Relaxed structures from a DFT study of Mo at the Σ5 (310)[001] symmetric tilt grain boundary in fcc Cu

They can include metastable forms and reference structures, such as a clean host or a free molecule. Learned potentials proposed many of the starting structures, and made any amorphous part.

A periodic cell (Cu159Mo, net moment 1.7 μB), relaxed in r2SCAN with the first 24 atoms held:
160
Lattice="7.1513 5.6536 0 -7.1513 5.6536 0 0 0 23.2678" pbc="T T T"
Cu 0.894 0.896 0
Cu -4.469 4.713 0
Cu -0.894 4.713 0
Cu 2.682 4.714 0
Cu -2.682 6.549 0
Cu 0.894 6.549 0
Cu 4.47 6.549 0
Cu -0.894 10.367 0
Cu -2.681 3.13 1.147
Cu 0.894 3.131 1.147
Cu -2.682 8.784 1.147
Cu 0.894 8.784 1.147
Cu -0.894 1.404 1.563
Cu -4.469 7.059 1.563
Cu -0.894 7.058 1.563
Cu 2.682 7.058 1.563
Cu -0.894 1.404 21.704
Cu -4.469 7.059 21.704
Cu -0.894 7.058 21.704
Cu 2.682 7.058 21.704
Cu -2.681 3.13 22.12
Cu 0.894 3.131 22.12
Cu -2.682 8.784 22.12
Cu 0.894 8.784 22.12
Cu -6.256 5.358 2.097
Cu -2.681 5.359 2.098
Cu 0.893 5.358 2.098
Cu 4.469 5.357 2.097
Cu -4.469 3.697 2.703
Cu -0.893 3.697 2.703
Cu 2.68 3.697 2.706
Cu -0.891 9.351 2.703
Cu 0.895 1.957 3.289
Cu -2.681 7.612 3.292
Cu 0.894 7.61 3.289
Cu 4.47 7.609 3.287
Cu -4.466 5.934 3.827
Cu -0.895 5.934 3.827
Cu 2.682 5.935 3.825
Cu 6.26 5.935 3.825
Cu -2.681 4.242 4.388
Cu 0.892 4.246 4.389
Cu 4.471 4.243 4.381
Cu 0.897 9.898 4.389
Cu -0.894 2.545 4.968
Cu 2.683 2.543 4.97
Cu -0.891 8.198 4.969
Cu 2.685 8.199 4.968
Cu 0.897 0.845 5.534
Cu -2.679 6.497 5.538
Cu 0.894 6.499 5.534
Cu 4.471 6.499 5.535
Cu -4.463 4.811 6.093
Cu -0.896 4.812 6.094
Cu 2.69 4.81 6.081
Cu -0.896 10.463 6.082
Cu 0.898 8.767 6.65
Cu -2.679 3.112 6.66
Cu 0.893 3.114 6.651
Cu -2.679 8.761 6.653
Cu -0.894 1.41 7.23
Cu -4.46 7.068 7.239
Cu -0.896 7.067 7.239
Cu 2.689 7.064 7.23
Cu -6.251 5.376 7.786
Cu -2.679 5.379 7.81
Cu 0.895 5.377 7.786
Cu 4.473 5.367 7.799
Cu -4.459 3.696 8.34
Cu -0.897 3.696 8.341
Cu 2.688 3.702 8.328
Cu -0.89 9.355 8.326
Cu 0.895 1.958 8.901
Cu -2.676 7.625 8.947
Cu 0.901 7.612 8.902
Cu 4.474 7.609 8.925
Cu 2.689 5.944 9.516
Cu 6.259 5.941 9.514
Cu -4.462 5.961 9.541
Cu -0.893 5.962 9.541
Cu 0.892 4.262 10.03
Cu 0.907 9.917 10.03
Cu -2.676 4.245 10.085
Cu 4.474 4.252 10.099
Cu -0.871 2.499 10.481
Cu 2.648 2.559 10.479
Cu -0.85 8.217 10.479
Cu 2.669 8.156 10.483
Cu 0.939 0.947 11.637
Cu -4.5 4.707 11.632
Cu -0.852 4.701 11.63
Cu 2.65 4.787 11.632
Mo -2.674 6.628 11.636
Cu 0.856 6.599 11.628
Cu 4.473 6.593 11.627
Cu -0.852 10.442 11.632
Cu -0.871 2.499 12.784
Cu 2.649 2.565 12.789
Cu -0.848 8.217 12.789
Cu 2.668 8.154 12.785
Cu -2.677 4.244 13.177
Cu 0.891 4.264 13.235
Cu 4.476 4.252 13.165
Cu 0.908 9.916 13.233
Cu -4.46 5.962 13.725
Cu -0.896 5.961 13.721
Cu 2.69 5.941 13.752
Cu 6.26 5.941 13.751
Cu -2.677 7.628 14.32
Cu 4.474 7.608 14.338
Cu 0.896 1.959 14.364
Cu 0.901 7.611 14.364
Cu -4.458 3.695 14.924
Cu -0.898 3.697 14.924
Cu 2.687 3.703 14.942
Cu -0.89 9.357 14.94
Cu -6.249 5.377 15.479
Cu -2.677 5.379 15.455
Cu 0.894 5.377 15.479
Cu 4.475 5.368 15.466
Cu -0.894 1.411 16.035
Cu -4.461 7.068 16.028
Cu -0.897 7.066 16.026
Cu 2.69 7.064 16.034
Cu -2.679 3.113 16.606
Cu 0.895 3.114 16.616
Cu -2.679 8.761 16.613
Cu 0.899 8.767 16.615
Cu -4.462 4.811 17.172
Cu -0.896 4.811 17.173
Cu 2.689 4.811 17.186
Cu -0.897 10.465 17.185
Cu 0.898 0.845 17.732
Cu -2.68 6.497 17.727
Cu 0.896 6.498 17.732
Cu 4.473 6.5 17.731
Cu -0.893 2.546 18.299
Cu 2.683 2.543 18.296
Cu -0.892 8.197 18.296
Cu 2.685 8.199 18.298
Cu -2.681 4.242 18.878
Cu 0.894 4.246 18.879
Cu 4.471 4.244 18.885
Cu 0.898 9.899 18.877
Cu -4.467 5.933 19.44
Cu -0.895 5.934 19.44
Cu 2.683 5.936 19.442
Cu 6.259 5.935 19.442
Cu 0.895 1.957 19.978
Cu -2.68 7.612 19.974
Cu 0.895 7.61 19.977
Cu 4.471 7.61 19.979
Cu -4.47 3.697 20.565
Cu -0.894 3.697 20.565
Cu 2.681 3.696 20.562
Cu -0.892 9.35 20.563
Cu -6.256 5.358 21.169
Cu -2.681 5.359 21.168
Cu 0.895 5.358 21.169
Cu 4.472 5.358 21.17

A periodic cell (Cu159Mo), relaxed in r2SCAN with the first 24 atoms held:
160
Lattice="7.1513 5.6536 0 -7.1513 5.6536 0 0 0 23.2678" pbc="T T T"
Cu 0.894 0.896 0
Cu -4.469 4.713 0
Cu -0.894 4.713 0
Cu 2.682 4.714 0
Cu -2.682 6.549 0
Cu 0.894 6.549 0
Cu 4.47 6.549 0
Cu -0.894 10.367 0
Cu -2.681 3.13 1.147
Cu 0.894 3.131 1.147
Cu -2.682 8.784 1.147
Cu 0.894 8.784 1.147
Cu -0.894 1.404 1.563
Cu -4.469 7.059 1.563
Cu -0.894 7.058 1.563
Cu 2.682 7.058 1.563
Cu -0.894 1.404 21.704
Cu -4.469 7.059 21.704
Cu -0.894 7.058 21.704
Cu 2.682 7.058 21.704
Cu -2.681 3.13 22.12
Cu 0.894 3.131 22.12
Cu -2.682 8.784 22.12
Cu 0.894 8.784 22.12
Cu -6.253 5.359 2.095
Cu -2.678 5.356 2.098
Cu 0.89 5.357 2.097
Cu 4.466 5.359 2.095
Cu -4.465 3.697 2.702
Cu -0.894 3.691 2.707
Cu 2.678 3.699 2.702
Cu -0.893 9.359 2.683
Cu 0.893 1.955 3.286
Cu -2.682 7.612 3.285
Cu 0.895 7.613 3.285
Cu 4.471 7.608 3.287
Cu -4.464 5.932 3.824
Cu -0.892 5.931 3.825
Cu 2.679 5.933 3.822
Cu 6.26 5.936 3.823
Cu -2.676 4.239 4.391
Cu 0.89 4.239 4.391
Cu 4.474 4.245 4.372
Cu 0.893 9.898 4.373
Cu -0.891 8.206 4.946
Cu -0.891 2.535 4.975
Cu 2.679 2.543 4.961
Cu 2.686 8.197 4.962
Cu 0.902 0.84 5.533
Cu -2.679 6.499 5.525
Cu 0.895 6.5 5.524
Cu 4.466 6.496 5.533
Cu -4.464 4.806 6.077
Cu -0.892 4.802 6.094
Cu 2.683 4.807 6.075
Cu -0.891 10.463 6.076
Cu -2.689 8.78 6.635
Cu 0.905 8.78 6.636
Cu -2.683 3.096 6.659
Cu 0.899 3.095 6.659
Cu -0.89 1.389 7.237
Cu -4.457 7.065 7.229
Cu -0.889 7.09 7.198
Cu 2.676 7.066 7.231
Cu -6.234 5.375 7.795
Cu -2.671 5.372 7.787
Cu 0.89 5.372 7.783
Cu 4.453 5.378 7.796
Cu -0.888 3.648 8.338
Cu -4.45 3.709 8.34
Cu 2.671 3.71 8.34
Cu -0.891 9.377 8.318
Cu 0.926 1.933 8.941
Cu 4.447 7.588 8.942
Cu -2.681 7.672 8.891
Cu 0.899 7.672 8.895
Cu 6.262 5.949 9.509
Cu -4.405 5.955 9.538
Cu 2.623 5.956 9.535
Mo -0.891 5.966 9.585
Cu -2.692 4.191 10.096
Cu 0.913 4.19 10.092
Cu 4.458 4.312 10.074
Cu 0.909 9.959 10.072
Cu -0.889 2.488 10.495
Cu 2.743 2.523 10.499
Cu 2.632 8.176 10.499
Cu -0.897 8.296 10.497
Cu 0.944 0.961 11.607
Cu -2.623 6.582 11.648
Cu 0.84 6.592 11.629
Cu 4.43 6.62 11.622
Cu -0.888 4.675 11.706
Cu -4.451 4.767 11.65
Cu 2.666 4.776 11.65
Cu -0.89 10.509 11.653
Cu -0.887 2.461 12.801
Cu 2.69 2.525 12.794
Cu -0.89 8.201 12.786
Cu 2.676 8.172 12.794
Cu -2.687 4.229 13.229
Cu 0.905 4.233 13.232
Cu 4.469 4.264 13.2
Cu 0.902 9.915 13.203
Cu -0.892 5.96 13.742
Cu 6.262 5.931 13.793
Cu -4.459 5.955 13.751
Cu 2.678 5.953 13.757
Cu 0.905 1.949 14.358
Cu -2.676 7.62 14.354
Cu 0.894 7.618 14.355
Cu 4.468 7.603 14.355
Cu -4.469 3.696 14.938
Cu -0.892 3.695 14.922
Cu 2.688 3.697 14.939
Cu -0.892 9.344 14.935
Cu -6.25 5.372 15.48
Cu -2.677 5.377 15.471
Cu 0.893 5.377 15.473
Cu 4.468 5.373 15.481
Cu -0.891 1.415 16.048
Cu -4.465 7.068 16.043
Cu -0.893 7.064 16.034
Cu 2.682 7.068 16.044
Cu -2.677 3.11 16.615
Cu 0.894 3.11 16.617
Cu -2.679 8.766 16.619
Cu 0.895 8.766 16.618
Cu -4.464 4.811 17.183
Cu -0.894 4.807 17.18
Cu 2.68 4.811 17.184
Cu -0.892 10.463 17.183
Cu 0.898 0.843 17.741
Cu -2.678 6.497 17.734
Cu 0.893 6.498 17.735
Cu 4.47 6.497 17.74
Cu -0.893 2.544 18.306
Cu 2.683 2.545 18.305
Cu -0.892 8.195 18.297
Cu 2.682 8.199 18.304
Cu -2.681 4.242 18.882
Cu 0.894 4.242 18.881
Cu 4.47 4.243 18.883
Cu 0.897 9.897 18.883
Cu -4.467 5.934 19.445
Cu -0.894 5.933 19.444
Cu 2.68 5.934 19.444
Cu 6.258 5.933 19.442
Cu 0.894 1.957 19.981
Cu -2.68 7.61 19.98
Cu 0.894 7.61 19.981
Cu 4.469 7.61 19.982
Cu -4.47 3.699 20.568
Cu -0.894 3.698 20.567
Cu 2.682 3.698 20.567
Cu -0.893 9.35 20.561
Cu -6.257 5.359 21.17
Cu -2.681 5.357 21.171
Cu 0.894 5.357 21.17
Cu 4.471 5.358 21.17

A periodic cell (Cu159Mo), relaxed in r2SCAN with the first 24 atoms held:
160
Lattice="7.1513 5.6536 0 -7.1513 5.6536 0 0 0 23.2678" pbc="T T T"
Cu 0.894 0.896 0
Cu -4.469 4.713 0
Cu -0.894 4.713 0
Cu 2.682 4.714 0
Cu -2.682 6.549 0
Cu 0.894 6.549 0
Cu 4.47 6.549 0
Cu -0.894 10.367 0
Cu -2.681 3.13 1.147
Cu 0.894 3.131 1.147
Cu -2.682 8.784 1.147
Cu 0.894 8.784 1.147
Cu -0.894 1.404 1.563
Cu -4.469 7.059 1.563
Cu -0.894 7.058 1.563
Cu 2.682 7.058 1.563
Cu -0.894 1.404 21.704
Cu -4.469 7.059 21.704
Cu -0.894 7.058 21.704
Cu 2.682 7.058 21.704
Cu -2.681 3.13 22.12
Cu 0.894 3.131 22.12
Cu -2.682 8.784 22.12
Cu 0.894 8.784 22.12
Cu -6.258 5.354 2.096
Cu -2.681 5.353 2.095
Cu 0.896 5.354 2.096
Cu 4.47 5.354 2.1
Cu -4.469 3.691 2.702
Cu -0.893 3.691 2.702
Cu 2.683 3.691 2.703
Cu -0.893 9.344 2.703
Cu 0.895 1.949 3.286
Cu -2.681 7.6 3.286
Cu 0.894 7.604 3.286
Cu 4.471 7.601 3.278
Cu -4.468 5.925 3.822
Cu -0.893 5.925 3.823
Cu 2.682 5.923 3.825
Cu 6.261 5.924 3.824
Cu -2.68 4.231 4.385
Cu 0.895 4.23 4.383
Cu 4.471 4.227 4.386
Cu 0.895 9.885 4.383
Cu -0.899 2.527 4.959
Cu 2.685 2.53 4.966
Cu -0.894 8.184 4.967
Cu 2.692 8.181 4.957
Cu 0.895 0.829 5.527
Cu -2.68 6.481 5.531
Cu 0.894 6.483 5.528
Cu 4.472 6.473 5.523
Cu -4.461 4.791 6.081
Cu -0.894 4.789 6.081
Cu 2.687 4.791 6.084
Cu -0.894 10.444 6.083
Cu 0.888 3.09 6.635
Cu 0.908 8.745 6.633
Cu -2.679 3.078 6.65
Cu -2.681 8.742 6.66
Cu -0.9 1.388 7.223
Cu -4.46 7.042 7.227
Cu -0.896 7.042 7.226
Cu 2.697 7.042 7.223
Cu -6.249 5.348 7.776
Cu -2.677 5.34 7.79
Cu 0.893 5.348 7.777
Cu 4.473 5.347 7.818
Cu -4.453 3.67 8.334
Cu -0.902 3.667 8.333
Cu 2.681 3.669 8.326
Cu -0.884 9.321 8.322
Cu 0.89 1.942 8.874
Cu -2.676 7.57 8.95
Cu 0.908 7.596 8.874
Cu 4.473 7.58 8.948
Cu -4.472 5.922 9.507
Cu -0.882 5.92 9.506
Cu 2.66 5.94 9.52
Cu 6.289 5.94 9.518
Cu 0.884 4.231 10.037
Cu 0.911 9.886 10.035
Cu -2.677 4.225 10.077
Mo 4.476 4.196 10.204
Cu -0.862 2.501 10.494
Cu 2.6 2.471 10.487
Cu -0.801 8.123 10.486
Cu 2.658 8.158 10.493
Cu -4.475 4.767 11.626
Cu -0.879 4.764 11.626
Cu -2.678 6.636 11.606
Cu 4.469 6.586 11.631
Cu 0.931 0.977 11.723
Cu 2.567 4.82 11.678
Cu 0.867 6.629 11.718
Cu -0.772 10.477 11.678
Cu -0.904 2.542 12.793
Cu 2.714 2.59 12.776
Cu -0.916 8.245 12.775
Cu 2.701 8.199 12.793
Cu -2.677 4.276 13.185
Cu 4.474 4.331 13.153
Cu 0.856 4.266 13.26
Cu 0.941 9.923 13.26
Cu -4.446 5.991 13.722
Cu -0.91 5.992 13.72
Cu 2.667 5.978 13.774
Cu 6.28 5.978 13.774
Cu 0.913 1.982 14.337
Cu 0.885 7.636 14.336
Cu 4.475 7.633 14.358
Cu -2.676 7.661 14.351
Cu -4.446 3.716 14.945
Cu -0.91 3.717 14.945
Cu 2.69 3.727 14.934
Cu -0.896 9.38 14.934
Cu -6.241 5.398 15.483
Cu -2.678 5.403 15.457
Cu 0.885 5.398 15.481
Cu 4.472 5.394 15.474
Cu -0.887 1.432 16.04
Cu -4.461 7.09 16.028
Cu -0.894 7.089 16.028
Cu 2.681 7.086 16.04
Cu -2.679 3.13 16.627
Cu 0.895 3.128 16.61
Cu -2.679 8.789 16.616
Cu 0.899 8.783 16.61
Cu -4.461 4.831 17.182
Cu -0.897 4.831 17.183
Cu 2.68 4.828 17.184
Cu -0.889 10.482 17.183
Cu 0.902 0.861 17.733
Cu -2.679 6.515 17.73
Cu 0.892 6.514 17.733
Cu 4.471 6.513 17.736
Cu -0.891 2.558 18.304
Cu 2.684 2.558 18.298
Cu -0.892 8.212 18.299
Cu 2.682 8.212 18.304
Cu -2.68 4.256 18.887
Cu 0.892 4.254 18.881
Cu 4.471 4.255 18.88
Cu 0.898 9.908 18.88
Cu -4.467 5.944 19.445
Cu -0.894 5.944 19.444
Cu 2.681 5.944 19.441
Cu 6.261 5.944 19.44
Cu 0.897 1.964 19.979
Cu -2.68 7.617 19.979
Cu 0.893 7.617 19.979
Cu 4.471 7.618 19.982
Cu -4.47 3.703 20.57
Cu -0.893 3.703 20.569
Cu 2.682 3.703 20.565
Cu -0.893 9.357 20.565
Cu -6.257 5.362 21.17
Cu -2.679 5.361 21.172
Cu 0.896 5.361 21.169
Cu 4.471 5.361 21.166

A periodic cell (Cu159Mo), relaxed in r2SCAN with the first 24 atoms held:
160
Lattice="7.1513 5.6536 0 -7.1513 5.6536 0 0 0 23.2678" pbc="T T T"
Cu 0.894 0.896 0
Cu -4.469 4.713 0
Cu -0.894 4.713 0
Cu 2.682 4.714 0
Cu -2.682 6.549 0
Cu 0.894 6.549 0
Cu 4.47 6.549 0
Cu -0.894 10.367 0
Cu -2.681 3.13 1.147
Cu 0.894 3.131 1.147
Cu -2.682 8.784 1.147
Cu 0.894 8.784 1.147
Cu -0.894 1.404 1.563
Cu -4.469 7.059 1.563
Cu -0.894 7.058 1.563
Cu 2.682 7.058 1.563
Cu -0.894 1.404 21.704
Cu -4.469 7.059 21.704
Cu -0.894 7.058 21.704
Cu 2.682 7.058 21.704
Cu -2.681 3.13 22.12
Cu 0.894 3.131 22.12
Cu -2.682 8.784 22.12
Cu 0.894 8.784 22.12
Cu -6.255 5.356 2.095
Cu -2.679 5.355 2.095
Cu 0.891 5.355 2.095
Cu 4.467 5.355 2.095
Cu -4.467 3.693 2.699
Cu -0.892 3.693 2.706
Cu 2.68 3.692 2.701
Cu -0.893 9.345 2.7
Cu 0.889 1.948 3.281
Cu -2.68 7.605 3.287
Cu 0.892 7.606 3.288
Cu 4.476 7.603 3.281
Cu -4.466 5.928 3.82
Cu -0.892 5.926 3.828
Cu 2.678 5.927 3.821
Cu 6.258 5.929 3.808
Cu -2.679 4.233 4.386
Cu 0.895 4.231 4.386
Cu 4.466 4.237 4.375
Cu 0.899 9.891 4.375
Cu -0.893 2.521 4.97
Cu 2.674 2.53 4.954
Cu -0.894 8.189 4.969
Cu 2.695 8.186 4.952
Cu 0.903 0.841 5.529
Cu -2.684 6.481 5.529
Cu 0.899 6.479 5.529
Cu 4.461 6.494 5.53
Cu -4.465 4.8 6.083
Cu -0.891 4.777 6.082
Cu 2.682 4.797 6.084
Cu -0.892 10.479 6.054
Cu -2.696 8.754 6.627
Cu 0.91 8.753 6.624
Cu -2.686 3.1 6.659
Cu 0.9 3.096 6.66
Cu -0.894 1.397 7.246
Cu -0.889 7.014 7.22
Cu -4.455 7.069 7.235
Cu 2.672 7.069 7.235
Cu -6.226 5.393 7.798
Cu -2.694 5.355 7.798
Cu 0.913 5.353 7.798
Cu 4.439 5.397 7.802
Cu -4.483 3.688 8.347
Cu -0.892 3.689 8.335
Cu 2.701 3.686 8.352
Mo -0.895 9.337 8.37
Cu 0.895 1.964 8.932
Cu -2.701 7.573 8.949
Cu 0.918 7.574 8.945
Cu 4.469 7.623 8.933
Cu -4.49 5.939 9.545
Cu -0.89 5.928 9.51
Cu 2.705 5.941 9.551
Cu 6.253 5.986 9.568
Cu 4.448 4.233 10.132
Cu -2.682 4.261 10.069
Cu 0.9 4.255 10.064
Cu 0.916 9.892 10.122
Cu 2.668 2.517 10.508
Cu -0.893 2.564 10.502
Cu 2.696 8.179 10.506
Cu -0.891 8.094 10.554
Cu -0.888 4.799 11.639
Cu -0.889 10.405 11.642
Cu 0.892 0.951 11.668
Cu -4.436 4.782 11.661
Cu 2.648 4.774 11.665
Cu -2.692 6.616 11.711
Cu 0.913 6.618 11.701
Cu 4.472 6.604 11.666
Cu -0.891 2.538 12.793
Cu 2.669 2.547 12.803
Cu -0.889 8.208 12.834
Cu 2.705 8.205 12.8
Cu -2.661 4.269 13.226
Cu 0.879 4.264 13.232
Cu 4.462 4.27 13.209
Cu 0.91 9.926 13.21
Cu -0.89 5.976 13.745
Cu 6.259 5.958 13.736
Cu -4.466 5.971 13.755
Cu 2.686 5.972 13.753
Cu 0.89 1.97 14.36
Cu -2.687 7.632 14.353
Cu 0.909 7.633 14.352
Cu 4.48 7.626 14.36
Cu -4.459 3.717 14.944
Cu -0.892 3.711 14.945
Cu 2.678 3.716 14.944
Cu -0.891 9.377 14.945
Cu -6.253 5.388 15.476
Cu -2.675 5.394 15.478
Cu 0.894 5.394 15.479
Cu 4.47 5.388 15.477
Cu -0.892 1.421 16.037
Cu -4.469 7.081 16.041
Cu -0.89 7.083 16.036
Cu 2.687 7.082 16.041
Cu -2.678 3.124 16.625
Cu 0.894 3.123 16.624
Cu -2.679 8.776 16.615
Cu 0.898 8.776 16.616
Cu -4.466 4.823 17.186
Cu -0.892 4.823 17.187
Cu 2.682 4.823 17.186
Cu -0.892 10.477 17.186
Cu 0.897 0.854 17.736
Cu -2.679 6.508 17.738
Cu 0.896 6.509 17.737
Cu 4.472 6.506 17.737
Cu -0.892 2.551 18.305
Cu 2.684 2.554 18.305
Cu -0.892 8.207 18.303
Cu 2.683 8.208 18.306
Cu 4.47 4.249 18.882
Cu -2.681 4.251 18.887
Cu 0.895 4.251 18.886
Cu 0.896 9.903 18.882
Cu -4.469 5.94 19.446
Cu -0.892 5.941 19.443
Cu 2.683 5.94 19.445
Cu 6.259 5.94 19.443
Cu 0.896 1.963 19.98
Cu -2.68 7.615 19.981
Cu 0.895 7.615 19.981
Cu 4.47 7.615 19.981
Cu -4.47 3.703 20.571
Cu -0.894 3.701 20.565
Cu 2.683 3.701 20.569
Cu -0.894 9.355 20.568
Cu -6.258 5.361 21.169
Cu -2.679 5.361 21.171
Cu 0.895 5.36 21.171
Cu 4.472 5.359 21.169

A periodic cell (Cu159Mo), relaxed in r2SCAN with the first 24 atoms held:
160
Lattice="7.1513 5.6536 0 -7.1513 5.6536 0 0 0 23.2678" pbc="T T T"
Cu 0.894 0.896 0
Cu -4.469 4.713 0
Cu -0.894 4.713 0
Cu 2.682 4.714 0
Cu -2.682 6.549 0
Cu 0.894 6.549 0
Cu 4.47 6.549 0
Cu -0.894 10.367 0
Cu -2.681 3.13 1.147
Cu 0.894 3.131 1.147
Cu -2.682 8.784 1.147
Cu 0.894 8.784 1.147
Cu -0.894 1.404 1.563
Cu -4.469 7.059 1.563
Cu -0.894 7.058 1.563
Cu 2.682 7.058 1.563
Cu -0.894 1.404 21.704
Cu -4.469 7.059 21.704
Cu -0.894 7.058 21.704
Cu 2.682 7.058 21.704
Cu -2.681 3.13 22.12
Cu 0.894 3.131 22.12
Cu -2.682 8.784 22.12
Cu 0.894 8.784 22.12
Cu -6.257 5.358 2.096
Cu -2.682 5.356 2.097
Cu 0.894 5.359 2.097
Cu 4.47 5.356 2.087
Cu -4.467 3.698 2.7
Cu -0.894 3.697 2.702
Cu 2.681 3.696 2.701
Cu -0.893 9.35 2.699
Cu 0.893 1.953 3.285
Cu -2.68 7.607 3.286
Cu 0.896 7.608 3.285
Cu 4.471 7.609 3.288
Cu -4.469 5.934 3.825
Cu -0.892 5.934 3.825
Cu 2.692 5.929 3.819
Cu 6.25 5.927 3.82
Cu -2.68 4.241 4.387
Cu 0.895 4.24 4.379
Cu 4.471 4.235 4.376
Cu 0.894 9.895 4.378
Cu -0.893 2.537 4.963
Cu 2.681 2.542 4.962
Cu -0.89 8.196 4.961
Cu 2.687 8.195 4.963
Cu 0.882 0.837 5.522
Cu -2.681 6.496 5.533
Cu 0.912 6.491 5.52
Cu 4.47 6.482 5.533
Cu -4.472 4.803 6.078
Cu -0.886 4.802 6.077
Cu 2.684 4.806 6.087
Cu -0.892 10.46 6.087
Cu -2.679 3.094 6.648
Cu 0.891 3.107 6.643
Cu 0.901 8.764 6.643
Cu -2.68 8.768 6.653
Cu -0.899 1.407 7.236
Cu -4.482 7.061 7.216
Cu -0.875 7.06 7.211
Cu 2.693 7.063 7.237
Cu -2.677 5.348 7.779
Cu -6.256 5.378 7.787
Cu 0.9 5.379 7.787
Cu 4.471 5.368 7.815
Cu -4.469 3.7 8.335
Cu -0.886 3.699 8.334
Cu 2.664 3.711 8.352
Cu -0.869 9.363 8.351
Cu 0.879 1.967 8.906
Cu 0.913 7.623 8.905
Cu 4.473 7.621 8.931
Mo -2.677 7.606 9.003
Cu -4.533 5.943 9.545
Cu -0.822 5.942 9.545
Cu 2.677 5.963 9.543
Cu 6.267 5.96 9.542
Cu -2.677 4.293 10.055
Cu 0.899 4.258 10.074
Cu 4.472 4.283 10.114
Cu 0.896 9.912 10.078
Cu -0.893 2.539 10.491
Cu 2.589 2.537 10.548
Cu -0.797 8.191 10.549
Cu 2.688 8.195 10.491
Cu -4.463 4.762 11.649
Cu -0.892 4.763 11.649
Cu -2.68 6.622 11.592
Cu 4.471 6.612 11.63
Cu 0.878 0.933 11.69
Cu 2.683 4.77 11.654
Cu 0.918 6.593 11.692
Cu -0.887 10.422 11.655
Cu -0.891 2.524 12.789
Cu 2.715 2.517 12.825
Cu -0.916 8.173 12.826
Cu 2.687 8.179 12.788
Cu -2.677 4.238 13.212
Cu 0.901 4.239 13.204
Cu 4.474 4.26 13.222
Cu 0.896 9.894 13.205
Cu -4.459 5.936 13.763
Cu -0.897 5.937 13.761
Cu 2.685 5.951 13.752
Cu 6.261 5.95 13.755
Cu 0.903 1.95 14.345
Cu 0.895 7.605 14.346
Cu -2.678 7.605 14.391
Cu 4.474 7.608 14.353
Cu -4.467 3.689 14.939
Cu -0.886 3.689 14.939
Cu 2.687 3.699 14.947
Cu -0.892 9.353 14.948
Cu -6.253 5.367 15.476
Cu -2.677 5.363 15.48
Cu 0.898 5.368 15.475
Cu 4.473 5.372 15.483
Cu -0.889 1.406 16.036
Cu -4.471 7.062 16.047
Cu -0.886 7.062 16.045
Cu 2.684 7.06 16.035
Cu -2.677 3.107 16.617
Cu 0.896 3.106 16.615
Cu -2.68 8.765 16.633
Cu 0.898 8.761 16.616
Cu -4.466 4.807 17.184
Cu -0.892 4.807 17.185
Cu 2.683 4.807 17.19
Cu -0.891 10.462 17.191
Cu 0.894 0.839 17.738
Cu -2.679 6.493 17.736
Cu 0.899 6.494 17.736
Cu 4.473 6.495 17.738
Cu -0.892 2.539 18.301
Cu 2.681 2.542 18.308
Cu -0.89 8.195 18.306
Cu 2.685 8.194 18.3
Cu -2.679 4.239 18.884
Cu 0.893 4.24 18.883
Cu 4.472 4.242 18.892
Cu 0.898 9.894 18.882
Cu -4.468 5.932 19.445
Cu -0.894 5.932 19.445
Cu 2.684 5.932 19.448
Cu 6.258 5.932 19.448
Cu 0.894 1.954 19.98
Cu -2.681 7.609 19.98
Cu 0.896 7.608 19.98
Cu 4.471 7.607 19.982
Cu -4.469 3.694 20.566
Cu -0.895 3.694 20.565
Cu 2.679 3.697 20.569
Cu -0.891 9.351 20.568
Cu -6.254 5.357 21.171
Cu -2.682 5.358 21.171
Cu 0.892 5.358 21.17
Cu 4.471 5.356 21.176
